Relaxed structures from a DFT study of an O vacancy near the interface of SiO2 on Si(001)

They can include metastable forms and reference structures, such as a clean host or a free molecule. Learned potentials proposed many of the starting structures, and made any amorphous part.

A reaction's end (H8O86Si166), relaxed in HSE06:
260
Lattice="12.1738 0 0 0 12.1738 0 -0.3008 0.1299 29.8115" pbc="T T T"
O 0.964 8.323 0.009
O 5.988 6.047 0.137
Si 9.36 11.256 0.122
O 3.818 1.354 0.249
Si 2.459 8.947 0.399
O 10.425 10.104 0.483
Si 2.261 0.914 0.553
Si 4.495 5.537 0.648
Si 11.716 7.677 0.622
Si 5.287 1.897 0.738
Si 7.471 6.587 0.709
Si 7.124 10.55 0.651
Si 11.907 3.891 0.755
Si 9.565 3.274 0.925
O 9.872 0.307 1.025
Si 2.322 10.968 1.686
Si 3.521 7.33 1.814
Si 6.119 0.054 1.948
Si 7.213 8.57 1.946
Si 10.91 9.427 1.918
Si 1.117 2.418 1.965
Si 12.1 5.865 1.975
Si 4.816 3.721 2.086
Si 8.42 4.944 2.07
Si 9.663 1.383 2.239
Si 4.174 11.534 3.15
Si 1.77 6.625 3.248
Si 5.328 7.988 3.236
Si 0.521 10.395 3.165
Si 2.919 3.122 3.326
Si 9.052 9.071 3.332
Si 7.811 0.664 3.448
Si 6.643 4.256 3.422
Si 10.264 5.537 3.395
Si 11.591 1.757 3.458
Si 1.134 8.527 4.536
Si 3.552 1.196 4.557
Si 5.998 6.158 4.634
Si 4.756 9.778 4.625
Si 10.893 3.657 4.691
Si 2.369 4.905 4.717
Si 8.453 10.934 4.669
Si -0.04 12.082 4.724
Si 7.211 2.456 4.794
Si 9.667 7.324 4.761
Si 1.793 0.581 6.01
Si 5.337 1.804 6.012
Si 0.535 4.281 6.042
Si 4.212 5.508 6.028
Si 7.81 6.705 6.043
Si 11.539 7.944 6.015
Si 2.938 9.128 5.966
Si 6.604 10.337 5.998
Si 10.271 11.525 6.042
Si 9.08 3.045 6.067
Si 9.68 1.199 7.382
Si 1.162 2.427 7.355
Si 4.789 3.652 7.359
Si 8.445 4.874 7.394
Si -0.057 6.107 7.384
Si 3.578 7.327 7.369
Si 7.213 8.524 7.387
Si 10.894 9.726 7.408
Si 2.374 10.939 7.369
Si 5.996 12.163 7.359
Si 7.83 0.604 8.709
Si 11.511 1.822 8.716
Si 2.981 3.048 8.72
Si 6.617 4.236 8.729
Si 10.285 5.485 8.729
Si 1.772 6.688 8.737
Si 5.404 7.908 8.75
Si 9.05 9.101 8.741
Si 0.549 10.363 8.739
Si 4.193 11.541 8.731
Si 3.598 1.219 10.067
Si 7.24 2.423 10.087
Si 10.912 3.649 10.076
Si 2.397 4.857 10.097
Si 6.006 6.055 10.096
Si 9.651 7.268 10.105
Si 1.147 8.518 10.068
Si 4.811 9.737 10.099
Si 8.438 10.951 10.056
Si -0.056 12.196 10.089
Si 1.778 0.636 11.434
Si 5.417 1.813 11.445
Si 9.074 3.049 11.426
Si 0.584 4.221 11.438
Si 11.498 7.891 11.414
Si 2.977 9.099 11.414
Si 6.634 10.37 11.448
Si 10.262 11.57 11.392
Si 4.209 5.443 11.493
Si 7.83 6.638 11.469
Si -0.016 6.059 12.744
Si 10.856 9.734 12.717
Si 2.378 10.945 12.711
Si 9.667 1.215 12.757
Si 3.584 7.3 12.806
Si 7.221 8.511 12.75
Si 6.039 12.198 12.834
Si 1.202 2.428 12.863
Si 4.826 3.599 12.858
Si 8.452 4.813 12.861
Si 0.543 10.31 14.002
Si 11.488 1.769 14.113
Si 10.366 5.449 14.094
Si 5.417 7.939 14.132
Si 9.026 9.159 14.076
Si 4.167 11.53 14.102
Si 7.874 0.711 14.193
Si 1.776 6.635 14.157
Si 3.044 2.99 14.284
Si 6.624 4.176 14.275
Si 9.767 7.342 15.351
Si 1.151 8.521 15.392
Si 8.421 11.002 15.445
Si -0.082 12.074 15.398
Si 10.916 3.588 15.452
Si 6.027 6.126 15.464
Si 4.827 9.759 15.502
Si 3.602 1.068 15.605
Si 2.469 4.879 15.595
Si 7.213 2.377 15.801
Si 8 6.602 16.618
Si 11.408 8.32 16.713
Si 2.884 9.306 16.737
Si 10.357 11.259 16.734
Si 0.572 4.211 16.783
Si 6.472 10.899 16.765
Si 1.795 12.217 16.785
Si 9.007 3.591 16.883
Si 5.545 1.018 16.985
Si 4.323 5.538 16.951
O 8.428 5.106 17.12
H -0.162 5.44 17.144
O 10.834 9.762 17.216
O 2.346 10.753 17.252
H 4.793 4.31 17.659
O 7.905 7.65 17.866
H 10.141 12.095 17.943
O 0.878 3.163 18.005
O 11.797 7.565 18.078
O 3.127 8.381 18.075
O 1.296 0.637 18.221
O 6.89 10.143 18.177
O 9.534 3.29 18.403
Si 4.192 7.262 18.579
O 1.432 5.637 18.742
Si 7.062 8.656 18.8
O 5.58 8.027 18.923
Si 1.518 2.042 18.968
Si 0.047 6.428 19.114
Si 4.546 1.335 19.172
O 3.136 2.198 19.167
O 10.918 5.485 19.308
H 2.106 5.755 19.424
Si 9.892 4.287 19.644
O 4.236 12.019 19.794
O 3.761 6.625 20.038
O 5.577 2.098 20.167
O 7.851 8.781 20.207
O 8.554 4.893 20.31
O 0.729 1.997 20.389
O 0.545 7.198 20.428
H 2.011 11.132 20.647
O 10.634 3.349 20.686
O 6.15 5.778 20.757
O 7.963 1.319 21.011
Si 3.379 11.448 21.065
O 10.608 0.804 21.167
Si 11.524 2.148 21.224
O 8.802 11.055 21.179
Si 4.749 6.361 21.317
Si 6.573 2.017 21.44
Si 7.392 4.986 21.417
Si 8.034 9.684 21.541
Si 9.116 0.384 21.654
O 3.989 10.091 21.721
O 6.902 3.524 21.907
Si 0.462 7.312 22.009
H 1.96 8.989 22.046
O 5.028 7.734 22.112
O 6.549 9.954 22.108
O 3.361 0.418 22.203
O 4.073 5.235 22.247
O 11.128 7.814 22.239
Si 5.142 9.288 22.524
O 1.611 8.283 22.59
O 5.863 1.19 22.651
O 7.829 5.811 22.741
O 0.658 5.855 22.696
O 8.885 8.988 22.714
O 11.806 2.588 22.76
Si 4.336 1.205 23.215
O 3.856 2.737 23.188
O 9.009 0.553 23.262
O 10.011 4.584 23.268
Si 10.159 8.299 23.407
Si 3.874 4.295 23.543
Si 11.024 3.48 23.871
Si 8.935 5.612 23.902
O 5.007 9.434 24.137
O 2.456 4.643 24.198
Si 1.034 5.366 24.186
O 9.627 7.027 24.258
O 11.059 9.245 24.365
O 11.255 0.217 24.514
Si 9.811 0.928 24.605
O 4.215 0.494 24.674
O -0.042 4.281 24.729
O 5.024 4.557 24.655
O 10.097 2.509 24.765
O 1.659 12.019 24.984
O 1.05 6.667 25.117
O 4.802 7.085 25.118
O 8.313 5.028 25.263
Si 5.425 8.54 25.427
O 7.044 8.545 25.636
Si 0.192 12.179 25.652
Si 3.061 0.138 25.757
Si 4.918 5.651 25.843
O 8.989 0.437 25.884
Si 11.113 9.432 25.976
O 9.547 9.467 26.34
O -0.264 10.793 26.389
Si 1.086 7.408 26.54
O 2.23 8.549 26.513
O 0.297 1.35 26.59
O 2.891 1.429 26.726
O 3.636 5.283 26.735
O 6.243 5.759 26.744
O 11.844 8.181 26.715
Si 7.998 9.286 26.725
O 3.282 11.04 26.724
Si 7.705 5.077 26.75
O 4.783 9.02 26.837
O 7.386 10.775 26.894
O 7.406 3.58 27.246
Si 3.296 9.513 27.246
Si 8.239 12.113 27.206
Si 1.547 1.959 27.468
O 1.737 3.579 27.621
O 8.701 5.907 27.727
O 1.388 6.248 27.652
O 7.249 1.063 27.777
Si 2.473 5.032 27.818
O 8.034 8.453 28.106
Si 7.267 2.528 28.447
O 9.3 11.759 28.373
Si 8.704 7.141 28.808
O 3.008 9.404 28.838
O 1.282 1.237 28.894
H -0.177 4.238 29.153
H 6.021 10.469 29.231
O 5.886 2.6 29.295
O 3.193 5.146 29.263
O 10.239 7.434 29.317
O 8.553 2.803 29.376
